Relaxed structures: amorphous SiO2/HfO2 with an oxide layer of 75% Ra and 25% Po

Each slab has the added oxide between SiO2 below and HfO2 above. Learned potentials melted, quenched and relaxed it. DFT then relaxed only its middle, for up to 12 steps.

A slab (Hf24O106Po2Ra6Si24), relaxed in r2SCAN:
162
Lattice="10.5 0 0 0 10.5 0 0 0 30" pbc="T T F"
O 3.835 1.949 5.338
O 5.42 7.312 5.337
O 4.566 9.791 5.42
O 7.179 9.641 5.499
O 4.214 4.76 5.585
O 2.009 0.063 5.772
O 0.617 8.298 5.829
O 9.753 10.49 5.83
O 2.869 7.014 5.876
Si 5.799 8.831 5.903
Si 3.579 0.453 5.981
O 0.619 5.64 5.964
Si 4.319 6.324 6.08
O 7.817 1.751 6.188
Si 3.627 3.347 6.184
Si 8.202 0.136 6.311
Si 0.658 9.84 6.326
O 2.006 3.444 6.362
Si 1.352 7.005 6.425
O 9.778 3.491 6.472
Si 0.667 4.243 6.795
Si 8.435 2.931 7.172
O 5.976 8.555 7.496
O 3.978 0.544 7.559
O 4.425 3.103 7.58
O 7.401 4.099 7.695
O 4.625 6.351 7.683
O 0.725 9.852 7.935
O 8.092 10.269 7.905
O 1.272 7.04 8.058
Si 4.677 1.736 8.418
O 0.771 4.534 8.393
O 8.822 2.155 8.539
Si 5.634 7.336 8.509
O 6.238 1.427 8.742
Si 7.788 0.97 8.953
O 6.863 6.361 8.959
Si 6.761 4.739 9.07
Si 1.352 5.858 9.173
Si 1.295 10.072 9.449
O 1.429 1.172 9.726
O 5.243 4.426 9.655
O 3.986 1.613 9.832
O 2.876 5.829 9.794
O 4.954 7.953 9.849
O 2.718 9.357 9.842
O 7.86 4.188 10.125
O 0.295 6.188 10.335
O 2.592 3.526 10.434
O 7.977 0.507 10.466
Si 3.788 4.634 10.454
O 0.179 9.47 10.464
Si 2.598 1.913 10.598
Si 3.969 8.874 10.783
O 4.917 10.124 11.3
Si 8.152 4.013 11.671
Si 10.328 6.288 11.864
Si 8.2 0.883 12.006
O 5.328 2.305 11.976
O 4.269 4.738 12.023
Si 10.324 9.222 12.017
O 2.599 1.444 12.114
O 8.558 2.484 12.137
O 9.599 7.742 12.104
O 3.496 8.109 12.132
O 9.313 5.04 12.181
Si 5.28 0.738 12.414
O 6.822 4.436 12.48
O 9.381 10.44 12.567
Si 5.344 3.739 12.787
O 6.874 0.48 12.867
O 1.099 6.211 12.853
O 1.108 9.219 12.993
Hf 2.167 7.619 13.69
O 4.479 0.426 13.802
Po 2.429 0.747 14.249
Po 5.574 7.958 14.193
O 5.283 3.514 14.35
O 3.868 6.937 14.639
Ra 8.31 4.369 14.95
O 6.778 6.661 15.022
O 1.07 7.709 15.412
O 2.703 2.24 15.584
O 2.942 9.605 15.574
O 5.573 8.857 15.942
O 0.426 0.673 16.06
Ra 5.646 1.152 16.229
O 1.056 4.583 16.151
Ra 4.105 4.794 16.378
O 9.114 6.265 16.525
Hf 0.721 2.679 16.708
Hf 1.125 9.406 16.654
O 6.785 4.593 16.948
Hf 0.521 6.367 16.997
O 9.277 2.966 17.073
Hf 7.305 6.96 17.176
Hf 4.107 8.452 17.566
O 2.555 6.923 17.688
O 5.372 6.909 17.905
O 0.042 8.366 17.857
O 7.772 8.598 18.047
O 2.413 9.742 18.163
O 5.191 9.964 18.278
O 6.714 2.215 18.351
O 1.483 2.521 18.449
Hf 7.802 3.806 18.537
Ra 8.663 0.404 18.858
O 0.537 5.73 18.882
O 7.61 5.925 18.953
O 4.035 5.188 19.504
Hf 2.303 6.168 19.701
O 3.892 8.085 19.728
O 9.303 3.005 19.751
Ra 4.512 2.563 19.974
Hf 5.791 6.046 20.004
Hf 2.34 9.605 20.158
Hf 0.611 2.714 20.268
Ra 9.338 7.417 20.259
Hf 5.528 9.549 20.25
O 6.576 4.297 20.537
O 3.884 0.153 20.587
O 1.188 0.744 20.634
O 6.769 0.488 20.707
O 1.703 4.297 20.749
O 1.53 7.774 20.718
O 6.563 7.794 20.744
O 0.116 2.48 22.389
O 5.362 2.496 22.388
O 0.12 5.983 22.39
O 5.365 5.986 22.388
O 0.113 9.489 22.384
O 5.364 9.484 22.381
O 2.641 2.49 22.587
O 7.89 2.49 22.583
O 2.643 5.987 22.584
O 7.895 5.984 22.577
O 2.641 9.489 22.576
O 7.887 9.485 22.587
Hf 1.525 0.738 22.87
Hf 6.778 0.738 22.869
Hf 1.528 4.238 22.875
Hf 6.774 4.238 22.873
Hf 1.528 7.738 22.867
Hf 6.777 7.733 22.869
Hf 4.112 2.489 23.974
Hf 9.362 2.485 23.971
Hf 4.113 5.988 23.973
Hf 9.361 5.984 23.971
Hf 4.111 9.487 23.964
Hf 9.364 9.485 23.969
O 0.155 0.733 24.343
O 5.404 0.739 24.336
O 0.154 4.233 24.345
O 5.405 4.241 24.348
O 0.155 7.74 24.337
O 5.405 7.738 24.34
O 2.964 0.736 24.395
O 8.215 0.738 24.397
O 2.964 4.241 24.404
O 8.213 4.238 24.399
O 2.964 7.742 24.394
O 8.215 7.731 24.397

A slab (Hf24O106Po2Ra6Si24), relaxed in r2SCAN:
162
Lattice="10.5 0 0 0 10.5 0 0 0 30" pbc="T T F"
O 3.696 0.195 5.299
O 1.957 2.213 5.337
O 0.95 10.071 5.386
O 6.264 9.827 5.5
O 7.103 7.134 5.673
O 8.821 9.131 5.682
Si 2.177 0.62 5.759
O 6.562 4.452 5.767
O 9.173 5.46 5.763
O 1.336 4.87 5.853
O 0.394 7.495 6.014
O 3.919 3.954 6.112
Si 7.304 8.705 6.127
Si 5.102 0.3 6.156
Si 2.313 3.588 6.203
Si 7.601 5.665 6.21
Si 10.387 9.056 6.17
O 5.554 1.892 6.275
Si 0.138 5.901 6.364
Si 5.445 3.518 6.57
O 2.238 0.575 7.368
O 4.855 10.169 7.64
O 6.982 8.707 7.741
O 10.259 9.547 7.713
O 2.057 3.175 7.751
O 7.612 5.646 7.832
O 0.058 5.784 7.978
O 5.776 3.847 8.16
Si 1.889 1.726 8.435
O 4.657 7.613 8.545
Si 5.565 8.991 8.506
O 0.335 1.472 8.832
Si 6.919 4.729 8.964
O 2.509 5.79 9.039
Si 10.296 10.442 9.041
O 8.079 3.628 9.305
Si 0.906 5.477 9.325
Si 3.573 6.911 9.658
O 2.752 1.816 9.801
O 0.275 4.056 9.857
O 1.098 9.991 9.883
O 5.891 9.441 10.033
O 9.021 10.456 9.996
O 2.7 8.151 10.147
O 6.541 5.634 10.215
Si 9.267 3.708 10.397
O 5.171 1.388 10.512
O 0.526 6.424 10.564
O 8.607 7.346 10.782
Si 3.824 2.153 10.95
Si 1.712 9.068 10.999
Si 5.911 0.108 11.149
O 4.186 3.7 11.143
O 4.136 6.266 11.055
O 9.342 2.33 11.192
Si 7.653 6.11 11.304
Si 8.946 0.765 11.433
O 8.719 4.847 11.44
Si 10.024 7.211 11.558
O 7.328 0.619 11.705
O 0.445 8.504 11.817
Si 3.891 5 12.072
O 2.591 9.649 12.193
O 3.347 1.593 12.432
O 5.137 10.18 12.523
O 2.368 4.929 12.609
O 7.003 6.579 12.65
O 9.675 0.369 12.76
Si 3.619 0.063 13.004
O 9.811 6.685 13.089
O 4.819 5.037 13.413
Po 0.864 3.369 13.811
Po 1.634 6.864 13.891
Hf 7.968 6.764 14.422
Ra 7.887 0.802 14.547
O 3.447 10.322 14.566
O 7.112 4.757 14.823
O 0.872 5.163 14.773
Si 5.583 5.309 14.839
O 0.889 8.501 14.915
O 8.147 8.683 14.927
O 9.949 2.758 15.145
O 2.045 2.612 15.226
O 5.934 6.898 15.229
O 2.963 7.063 15.464
O 9.306 6.554 15.89
O 9.89 0.069 16.048
Hf 2.615 9.15 16.11
O 4.711 4.902 16.16
Hf 9.705 8.522 16.203
Hf 0.619 1.474 16.465
Ra 4.517 1.953 16.604
O 2.221 0.417 16.993
O 4.315 8.818 17.034
Hf 4.833 6.904 17.108
Ra 8.312 4.458 17.438
Ra 1.642 4.959 17.351
O 1.182 8.469 17.504
O 6.802 2.408 17.795
O 10.466 2.251 18.099
O 9.005 8.658 18.073
O 3.328 6.61 18.439
O 3.115 2.944 18.544
O 6.235 6.694 18.492
O 10.278 6.346 18.812
Hf 0.152 8.387 19.132
O 5.55 0.461 19.197
Hf 6.464 2.176 19.705
O 0.121 10.283 19.774
O 6.93 4.19 19.869
Hf 10.159 1.756 20.029
O 9.65 3.781 20.043
Ra 7.26 9.327 20.007
Ra 3.195 10.374 19.997
Hf 3.102 3.387 20.395
O 1.714 4.954 20.365
Hf 6.36 5.909 20.393
Hf 3.116 6.514 20.403
O 4.422 4.971 20.47
O 8.197 1.55 20.578
Hf 10.174 5.508 20.55
O 1.317 7.565 20.803
O 1.45 2.159 20.916
O 4.709 2.278 20.94
O 8.291 6.798 20.856
O 4.83 7.517 20.924
O 10.052 0.75 22.584
O 3.049 0.75 22.583
O 6.554 0.75 22.583
O 3.057 6.001 22.583
O 6.558 6 22.58
O 10.054 5.999 22.582
O 3.058 3.277 22.783
O 6.559 3.279 22.78
O 10.057 3.278 22.782
O 3.057 8.529 22.778
O 6.555 8.528 22.775
O 10.057 8.528 22.778
Hf 1.306 2.166 23.069
Hf 4.809 2.168 23.068
Hf 8.307 2.165 23.07
Hf 1.307 7.417 23.065
Hf 4.806 7.416 23.063
Hf 8.306 7.416 23.062
Hf 3.058 4.752 24.17
Hf 6.559 4.755 24.168
Hf 10.057 4.752 24.17
Hf 3.055 10.003 24.168
Hf 6.555 10 24.167
Hf 10.055 10.002 24.168
O 1.304 0.797 24.542
O 4.803 0.799 24.54
O 8.305 0.799 24.544
O 1.307 6.047 24.538
O 4.809 6.048 24.537
O 8.306 6.051 24.541
O 1.306 3.606 24.597
O 4.81 3.608 24.594
O 8.308 3.609 24.594
O 1.306 8.857 24.59
O 4.806 8.856 24.591
O 8.304 8.857 24.587

A slab (Hf24O106Po2Ra6Si24), relaxed in r2SCAN:
162
Lattice="10.5 0 0 0 10.5 0 0 0 30" pbc="T T F"
O 8.274 3.358 5.277
O 6.327 1.685 5.358
O 5.627 4.313 5.592
O 10.084 5.055 5.686
O 4.597 10.316 5.718
O 1.891 0.118 5.817
Si 6.782 3.162 5.848
O 0.167 2.249 5.991
Si 9.652 3.538 6.132
O 1.067 7.062 6.138
O 9.786 10.264 6.117
O 9.02 7.674 6.158
O 7.184 9.766 6.22
Si 5.993 0.391 6.286
O 3.303 5.57 6.433
O 3.271 8.268 6.358
Si 3.222 9.884 6.438
Si 0.534 0.724 6.52
Si 10.114 6.482 6.496
Si 8.67 9.215 6.648
Si 2.508 6.942 6.85
Si 4.653 4.762 6.857
O 6.888 3.154 7.476
O 4.352 3.371 7.694
O 9.363 3.619 7.716
O 5.704 0.952 7.809
O 5.41 5.811 7.823
O 3.261 10.345 7.99
O 0.81 0.624 8.15
O 9.987 6.098 8.088
Si 5.638 2.513 8.283
O 8.748 9.251 8.27
O 2.224 7.022 8.443
Si 9.175 4.836 8.754
O 6.569 7.898 8.768
Si 2.168 0.381 9.04
O 7.698 5.417 9.018
Si 6.348 6.304 9.023
Si 7.669 8.917 9.472
O 2.578 1.75 9.76
O 5.717 2.687 9.881
Si 2.142 7.845 9.864
O 1.822 9.463 9.857
O 9.855 4.244 10.084
O 7.124 10.287 10.124
O 5.585 5.949 10.38
O 1.083 6.88 10.663
O 2.368 4.453 10.834
O 3.506 7.737 10.782
O 8.312 8.15 10.769
Si 2.429 2.809 11.004
O 0.911 2.5 11.54
Si 5.416 2.678 11.48
Si 10.18 3.615 11.54
Po 8.27 0.902 11.596
Si 1.513 5.652 11.635
O 3.827 2.478 11.79
Si 6.037 5.628 11.892
O 8.867 2.87 12.092
O 7.606 5.975 12.057
O 6.393 1.528 12.154
O 5.828 4.061 12.195
Si 8.182 7.5 12.272
O 0.278 4.889 12.366
Si 3.646 7.407 12.364
O 4.959 6.509 12.749
O 2.453 6.337 12.774
O 9.564 7.708 13.021
O 7.005 8.129 13.233
O 3.562 8.702 13.311
O 8.666 0.306 13.482
O 1.122 9.701 13.718
Si 2.63 9.806 14.225
O 3.302 0.73 14.264
Ra 5.785 0.002 14.575
Hf 9.916 8.971 14.577
Si 6.991 7.607 14.884
Po 8.516 2.234 14.988
O 7.228 6.007 15.047
O 8.156 8.568 15.443
O 10.25 2.931 15.521
O 5.567 8.026 15.49
Ra 3.611 6.347 15.563
O 0.44 7.545 15.571
O 2.855 9.176 15.78
O 6.761 3.212 16.056
O 10.487 10.07 16.367
O 8.312 1.072 16.581
Hf 6.926 5.23 16.929
Ra 10.375 5.229 16.869
Hf 1.328 8.638 16.937
O 5.496 0.559 17.048
Ra 2.745 1.849 17.058
O 5.158 5.684 17.417
Hf 6.652 1.956 17.814
O 8.012 6.641 17.755
O 2.02 7.054 17.932
Hf 9.708 0.326 18.228
O 1.655 3.932 18.207
O 7.738 3.869 18.255
Ra 5.07 8.914 18.524
O 4.923 2.688 18.66
O 0.864 1.24 18.762
O 0.727 9.158 18.81
O 8.427 9.245 18.801
O 8.181 1.467 19.126
O 10.127 5.815 19.415
O 3.243 0.391 19.66
Hf 8.428 7.168 19.672
Hf 1.179 7.156 19.907
O 6.043 0.378 19.969
Hf 1.274 3.898 20.102
Ra 4.723 5.333 20.051
Hf 4.599 1.677 20.346
Hf 8.105 3.791 20.259
O 7.383 5.614 20.278
O 2.212 5.609 20.44
Hf 1.377 10.307 20.369
O 9.882 0.166 20.51
Hf 7.898 10.202 20.49
O 6.886 8.306 20.655
O 2.52 8.455 20.717
O 2.919 2.893 20.817
O 9.956 3.207 20.789
O 9.965 7.936 20.848
O 6.375 2.96 20.866
O 1.167 4.334 22.465
O 4.668 4.338 22.466
O 8.159 4.338 22.467
O 1.167 9.583 22.46
O 4.668 9.586 22.462
O 8.158 9.587 22.461
O 1.17 1.807 22.656
O 4.672 1.81 22.661
O 8.17 1.811 22.659
O 1.169 7.057 22.658
O 4.67 7.059 22.662
O 8.168 7.06 22.659
Hf 2.92 2.923 22.947
Hf 9.92 2.923 22.947
Hf 2.921 8.172 22.944
Hf 6.419 8.176 22.947
Hf 9.92 8.171 22.943
Hf 6.419 2.928 22.95
Hf 1.17 0.335 24.043
Hf 4.671 0.337 24.047
Hf 8.169 0.338 24.045
Hf 1.17 5.586 24.047
Hf 4.67 5.587 24.051
Hf 8.168 5.588 24.05
O 2.92 4.292 24.421
O 6.417 4.294 24.429
O 9.918 4.292 24.418
O 2.919 9.541 24.415
O 6.418 9.543 24.423
O 9.917 9.542 24.413
O 2.919 1.482 24.473
O 6.421 1.484 24.474
O 9.921 1.483 24.472
O 2.919 6.734 24.475
O 6.421 6.736 24.476
O 9.92 6.734 24.473

A slab (Hf24O106Po2Ra6Si24), relaxed in r2SCAN:
162
Lattice="10.5 0 0 0 10.5 0 0 0 30" pbc="T T F"
O 10.432 10.447 5.103
O 2.629 0.649 5.204
O 0.204 5.222 5.201
O 7.85 9.579 5.227
O 2.8 4.302 5.321
O 0.784 2.546 5.382
O 5.471 4.987 5.433
O 8.093 5.905 5.392
O 6.049 7.687 5.586
O 9.876 7.841 5.555
O 5.212 10.276 5.6
Si 1.084 0.961 5.685
Si 1.238 4.073 5.782
Si 9.383 9.387 5.796
O 4.524 2.376 5.917
Si 6.55 6.152 5.899
Si 9.622 6.257 5.902
Si 4.257 4.004 6.016
Si 6.425 9.243 5.984
Si 4.026 0.804 6.073
O 1.032 0.646 7.273
O 1.184 4.244 7.394
O 9.28 9.691 7.402
O 6.723 6.075 7.494
O 9.85 6.064 7.521
O 3.598 0.367 7.606
O 4.113 4.438 7.574
O 6.734 9.429 7.587
Si 2.177 0.593 8.395
O 7.815 1.216 8.44
Si 0.467 5.274 8.414
Si 8.024 10.09 8.35
O 2.682 8.53 8.581
O 5.628 2.714 8.72
O 2.809 2.236 8.777
Si 4.046 3.311 8.79
O 1.628 6.213 8.977
Si 6.73 6.595 9.023
O 5.297 7.392 9.235
O 8.13 7.383 9.276
Si 6.814 1.955 9.468
Si 4.005 8.292 9.592
O 10.293 4.568 9.685
Si 1.701 7.656 9.651
O 1.539 0.226 9.814
O 8.459 9.728 9.857
O 0.178 8.089 9.989
O 4.501 9.742 10.068
O 3.932 4.151 10.177
O 6.835 5.463 10.175
O 7.693 3.025 10.259
Si 9.075 8.279 10.271
O 6.252 0.997 10.688
O 2.973 7.647 10.732
O 0.109 2.309 10.942
Si 0.893 0.877 11.207
Si 10.37 3.898 11.156
Si 7.436 4.338 11.162
Si 5.433 10.234 11.282
O 8.934 4.407 11.844
O 8.737 7.941 11.817
O 6.319 8.969 11.758
O 10.372 10.364 11.823
Po 4.35 3.401 12.07
O 1.05 4.356 12.139
O 2.207 1.167 12.165
O 6.293 4.125 12.313
O 4.57 0.176 12.563
Si 7.535 8.522 12.797
O 3.502 5.003 12.879
O 1.604 6.827 13.03
Po 8.458 1.409 13.118
Si 1.842 5.288 13.228
Si 3.266 0.824 13.374
O 8.061 9.884 13.528
Ra 4.269 7.611 13.786
O 3.754 2.252 13.947
O 7.089 7.518 13.915
Ra 0.297 8.96 14.005
O 10.002 1.363 14.275
O 2.801 10.223 14.441
O 7.168 1.952 14.492
O 1.625 4.771 14.758
O 1.96 7.661 15.812
O 4.142 6.013 15.87
Ra 5.29 3.41 16.198
Ra 8.925 6.34 16.327
Ra 7.065 10.228 16.305
Hf 2.237 5.798 16.415
O 4.613 8.679 16.412
Ra 0.354 2.252 16.544
Hf 2.752 9.556 16.544
O 0.699 9.988 16.554
O 6.633 5.654 16.732
O 0.576 5.042 17.418
Hf 5.317 6.933 17.37
O 2.795 0.897 17.519
O 5.819 1.405 17.751
O 8.684 0.949 17.878
O 3.199 4.676 17.926
O 6.812 8.134 18.033
O 9.457 8.213 18.016
O 2.25 8.606 18.256
Hf 0.349 9.541 18.499
O 0.493 1.111 18.931
O 5.896 4.469 19.073
O 9.058 5.844 19.176
O 4.297 6.854 19.164
O 9.367 3.375 19.394
Hf 0.349 4.884 19.412
Hf 2.47 1.271 19.454
Hf 8.078 8.213 19.516
Hf 5.662 1.281 19.626
Hf 9.027 1.307 19.704
Hf 4.026 4.657 19.71
O 4.096 10.347 19.706
O 4.067 2.596 19.794
Hf 7.682 4.488 19.959
Hf 3.368 8.496 19.985
O 9.385 9.754 20.008
O 1.593 3.209 20.07
O 1.553 6.372 20.101
O 1.668 9.893 20.241
O 6.852 10.078 20.166
O 7.274 2.392 20.355
O 7.172 6.574 20.484
O 4.925 8.388 21.541
O 10.399 4.792 21.723
O 5.04 5.033 21.678
O 10.379 1.256 21.793
O 5.216 1.292 21.93
O 2.482 4.796 21.932
O 10.47 8.158 21.911
O 2.404 8.258 21.873
O 2.422 1.14 22.018
Hf 1.582 3.003 22.16
O 7.677 4.496 22.222
Hf 1.375 6.458 22.178
Hf 1.293 9.954 22.242
Hf 6.408 9.953 22.166
Hf 6.618 6.323 22.349
O 7.653 8.348 22.393
O 7.727 0.864 22.818
Hf 6.529 2.801 23.308
Hf 3.892 8.231 23.287
Hf 9.256 4.682 23.406
Hf 4.011 4.931 23.441
Hf 9.314 8.023 23.444
Hf 3.944 1.044 23.539
Hf 9.489 1.344 23.539
O 3.168 3.008 23.61
O 0.252 3.007 23.685
O 0.061 6.434 23.747
O 5.24 6.76 23.723
O 5.187 9.767 23.735
O 2.748 6.548 23.776
O 2.637 9.891 23.849
O 8.121 6.374 23.866
O 10.16 9.919 23.892
O 8.339 2.954 24.247
O 5.7 4.287 24.227
O 5.469 1.735 24.547

A slab (Hf24O106Po2Ra6Si24), relaxed in r2SCAN:
162
Lattice="10.5 0 0 0 10.5 0 0 0 30" pbc="T T F"
O 8.019 7.15 5.255
O 6.321 9.27 5.36
O 5.318 6.712 5.506
O 4.869 4.063 5.647
O 8.17 0.663 5.71
Si 6.573 7.713 5.833
O 5.598 1.404 5.882
O 0.346 6.641 5.902
Si 6.651 0.181 6.147
O 3.066 2.214 6.06
Si 4.449 5.534 6.247
O 2.818 5.676 6.153
O 0.367 1.914 6.298
Si 9.285 6.987 6.293
Si 4.62 2.615 6.38
O 8.524 3.012 6.479
Si 9.27 1.555 6.575
O 1.88 10.378 6.625
Si 1.857 1.486 6.857
Si 1.638 6.504 6.904
O 9.398 8.479 6.946
O 8.886 5.684 7.176
O 2.342 7.92 7.224
O 6.735 7.722 7.452
Si 8.494 4.187 7.592
O 6.513 10.289 7.745
O 4.791 5.529 7.843
O 9.37 0.597 7.898
Si 1.972 9.331 7.859
O 4.869 2.918 7.981
Si 9.541 9.507 8.202
O 7.057 4.287 8.292
O 2.27 1.735 8.445
O 1.124 5.967 8.37
O 9.59 3.572 8.62
Si 5.484 4.293 8.637
Si 6.81 8.898 8.562
O 0.569 9.319 8.695
O 3.149 9.835 8.85
O 8.328 9.092 9.2
Si 3.1 0.813 9.513
O 5.799 8.467 9.728
Si 1.256 6.063 9.986
O 4.576 1.143 10.127
O 5.067 4.277 10.182
O 2.634 5.278 10.249
Si 9.785 3.811 10.258
O 10.372 5.339 10.497
O 1.472 7.514 10.703
O 2.119 0.665 10.769
O 0.41 2.827 10.875
O 8.403 3.556 11.085
Si 3.744 4.513 11.106
Si 5.434 8.501 11.32
Si 5.252 0.947 11.616
O 2.99 3.169 11.613
O 3.822 8.408 11.557
O 5.984 9.995 11.737
O 9.288 8.27 11.791
Po 9.854 10.055 11.752
O 6.245 2.169 11.992
O 6.13 7.261 12.08
Si 2.317 7.977 12.069
Si 1.418 3.037 12.17
Si 2.422 0.494 12.347
Si 7.421 3.296 12.415
O 4.256 5.361 12.361
O 1.708 9.515 12.549
O 3.982 0.764 12.668
O 6.742 4.759 12.678
O 1.443 1.589 13.003
Si 5.659 5.962 13.009
O 1.05 4.22 13.112
O 2.051 7.051 13.289
O 9.113 0.075 13.498
Ra 9.676 6.217 13.496
O 8.197 2.832 13.707
O 5.363 6.308 14.504
Ra 2.896 5.075 14.999
Hf 8.12 9.853 15.12
O 6.167 10.059 15.077
O 8.694 8.074 15.38
Po 5.111 1.449 15.454
O 9.632 4.67 15.518
O 3.421 0.519 15.701
Hf 8.794 2.968 15.761
O 8.611 0.735 16.394
O 4.349 3.222 16.55
Ra 4.393 8.343 16.486
O 7.173 3.569 16.641
O 2.357 6.56 16.959
O 5.768 1.225 17.401
O 9.942 2.574 17.369
Ra 8.623 6.256 17.352
Ra 2.111 1.962 17.71
Hf 5.723 3.28 18.049
O 5.98 6.915 17.981
Hf 9.064 1.133 18.494
Hf 1.816 6.303 18.787
O 0.323 0.282 18.865
O 1.056 4.439 18.918
O 7.751 10.075 18.853
O 0.154 7.186 19.021
O 4.469 9.67 18.98
O 4.17 4.487 19.073
O 6.997 4.744 19.196
Hf 5.988 0.368 19.393
O 7.356 2.167 19.369
Hf 5.337 6.146 19.595
O 4.811 2.117 19.663
O 3.434 7.172 19.74
O 9.783 2.288 20.348
O 2.021 2.282 20.618
Ra 8.534 7.984 20.59
Hf 7.662 3.65 20.749
Hf 0.577 3.833 20.714
Hf 0.684 0.555 20.784
Hf 3.834 3.418 20.836
Hf 4.123 8.831 20.773
O 5.733 7.527 20.905
O 9.258 4.81 21.196
O 2.364 9.984 21.241
O 5.758 4.437 21.306
O 2.356 4.805 21.288
O 5.677 10.23 21.255
O 9.509 10.231 21.34
O 0.581 3.536 22.94
O 4.076 3.538 22.943
O 7.585 3.54 22.942
O 0.576 8.787 22.935
O 4.086 8.788 22.936
O 7.58 8.79 22.935
O 0.584 0.815 23.123
O 4.079 0.816 23.128
O 7.582 0.815 23.128
O 0.582 6.062 23.133
O 4.081 6.064 23.13
O 7.579 6.064 23.131
Hf 2.33 4.945 23.425
Hf 5.83 4.948 23.422
Hf 9.33 4.946 23.425
Hf 2.331 10.198 23.414
Hf 5.83 10.199 23.416
Hf 9.332 10.196 23.415
Hf 0.583 2.28 24.521
Hf 4.08 2.281 24.523
Hf 7.584 2.281 24.521
Hf 0.581 7.531 24.52
Hf 4.082 7.533 24.519
Hf 7.58 7.535 24.52
O 2.33 1.128 24.948
O 5.83 1.134 24.944
O 9.334 1.131 24.942
O 2.326 3.571 24.899
O 5.831 3.574 24.893
O 9.335 3.574 24.899
O 5.829 6.385 24.948
O 9.329 6.384 24.948
O 2.328 8.822 24.882
O 5.833 8.828 24.891
O 9.33 8.825 24.89
O 2.333 6.382 24.951

A slab (Hf24O106Po2Ra6Si24), relaxed in r2SCAN:
162
Lattice="10.5 0 0 0 10.5 0 0 0 30" pbc="T T F"
O 5.676 0.878 5.215
O 5.989 3.707 5.348
O 4.788 8.552 5.431
O 7.83 5.786 5.623
O 5.156 6.067 5.978
Si 5.198 10.013 6.035
Si 5.959 2.256 6.098
Si 6.423 5.077 6.124
O -0.001 6.681 6.07
O 2.629 6.923 6.11
Si 4.192 7.309 6.337
O 2.158 2.069 6.492
O 1.403 4.589 6.487
Si 8.938 6.659 6.478
O 8.448 8.192 6.471
O 8.978 0.225 6.706
O 7.445 2.252 6.721
O 3.774 10.405 6.704
Si 1.363 6.176 6.81
O 10.113 2.678 7.013
O 6.44 9.789 7.056
O 4.737 2.256 7.198
Si 1.163 3.161 7.174
Si 3.377 1.341 7.288
Si 8.837 1.728 7.318
Si 8.029 9.513 7.264
O 6.666 4.734 7.718
O 4.245 7.67 7.935
O 8.926 6.031 7.988
O 1.363 6.406 8.438
O 6.693 7.176 8.559
O 1.645 3.34 8.729
Si 7.486 5.762 8.672
O 2.813 1.052 8.785
O 8.643 1.626 8.926
O 8.263 9.516 8.874
Si 5.213 7.354 9.175
Si 1.044 7.298 9.724
O 9.95 7.608 9.798
O 1.854 8.682 9.873
O 4.673 6.111 10.035
O 6.509 0.323 10.108
Si 7.529 1.586 10.13
Si 0.823 3.319 10.147
Si 9.165 8.991 10.113
O 9.78 3.792 10.156
O 7.78 5.385 10.239
Si 2.69 1.403 10.322
O 6.467 2.84 10.26
O 5.371 8.55 10.299
O 1.137 1.821 10.62
O 3.774 2.559 10.613
O 10.323 9.997 10.645
Si 6.496 9.469 11.006
O 1.527 6.588 11.086
Si 8.846 4.637 11.225
O 7.965 8.743 11.179
Si 1.343 9.578 11.165
O 2.66 0.092 11.282
Si 5.195 2.961 11.299
O 1.553 4.152 11.303
O 8.423 1.373 11.458
O 5.107 4.369 12.106
Si 1.028 5.437 12.14
O 9.895 5.562 12.102
Po 3.996 6.082 12.091
O 8.143 3.708 12.344
O 5.283 1.837 12.433
O 6.175 9.862 12.544
O 1.165 9.014 12.653
Si 8.593 2.193 12.865
Si 5.993 0.757 13.38
O 1.965 5.499 13.417
O 4.964 7.251 13.38
O 9.959 2.123 13.631
O 7.403 1.485 13.83
Ra 2.162 0.923 14.106
Po 9.975 8.499 14.13
O 4.981 0.365 14.529
Hf 4.978 8.558 15.059
O 0.724 7.427 15.157
O 0.15 10.059 15.183
O 3.391 9.363 15.893
O 6.548 9.306 15.962
O 8.99 8.321 16.063
O 9.049 4.524 16.188
Ra 9.039 1.706 16.276
O 2.334 1.955 16.437
Ra 1.258 4.851 16.372
O 4.73 7.248 16.505
Hf 0.294 8.746 17.023
Ra 4.992 1.21 17.126
O 1.715 7.458 17.588
Hf 7.583 8.641 17.573
Hf 3.509 8.288 17.714
O 0.345 0.074 17.904
Hf 8.319 5.059 17.851
O 0.049 2.796 18.123
O 7.33 6.746 18.138
Hf 1.707 1.618 18.264
O 3.011 10.196 18.374
O 7.081 3.615 18.462
O 8.057 10.442 18.477
O 2.763 3.616 18.578
O 9.662 8.415 18.624
O 5.884 9.113 18.684
O 9.874 5.047 19.018
O 5.697 1.473 19.736
O 3.363 7.928 19.693
Hf 9.79 10.376 19.856
O 0.488 1.447 20.149
O 3.006 1.449 20.058
Hf 10.038 3.213 20.113
Hf 6.677 10.334 20.181
O 8.39 1.625 20.338
Hf 6.812 3.005 20.332
Hf 3.141 3.327 20.42
Ra 0.782 6.812 20.361
Ra 5.731 6.798 20.37
Hf 3.081 9.899 20.4
O 1.297 4.014 20.947
O 4.999 4.024 20.884
O 1.18 9.444 20.862
O 8.327 9.378 20.949
O 8.351 4.141 20.984
O 4.976 9.517 21.05
O 3.104 0.296 22.61
O 6.604 0.3 22.611
O 10.097 0.301 22.611
O 3.105 5.546 22.61
O 6.603 5.549 22.609
O 10.096 5.55 22.61
O 3.109 3.02 22.802
O 6.609 3.023 22.807
O 10.108 3.025 22.807
O 3.11 8.271 22.803
O 6.61 8.274 22.808
O 10.107 8.275 22.807
Hf 1.359 4.137 23.094
Hf 4.859 4.138 23.094
Hf 8.357 4.14 23.097
Hf 1.359 9.387 23.094
Hf 4.86 9.387 23.095
Hf 8.357 9.39 23.099
Hf 3.109 1.551 24.194
Hf 6.609 1.552 24.197
Hf 10.108 1.554 24.196
Hf 3.109 6.8 24.192
Hf 6.609 6.801 24.196
Hf 10.108 6.803 24.195
O 1.355 0.258 24.564
O 4.859 0.258 24.567
O 8.354 0.261 24.571
O 1.361 2.699 24.62
O 4.857 2.699 24.621
O 8.36 2.703 24.622
O 1.355 5.508 24.562
O 4.858 5.507 24.565
O 8.354 5.51 24.569
O 1.361 7.949 24.62
O 4.858 7.949 24.621
O 8.36 7.952 24.623
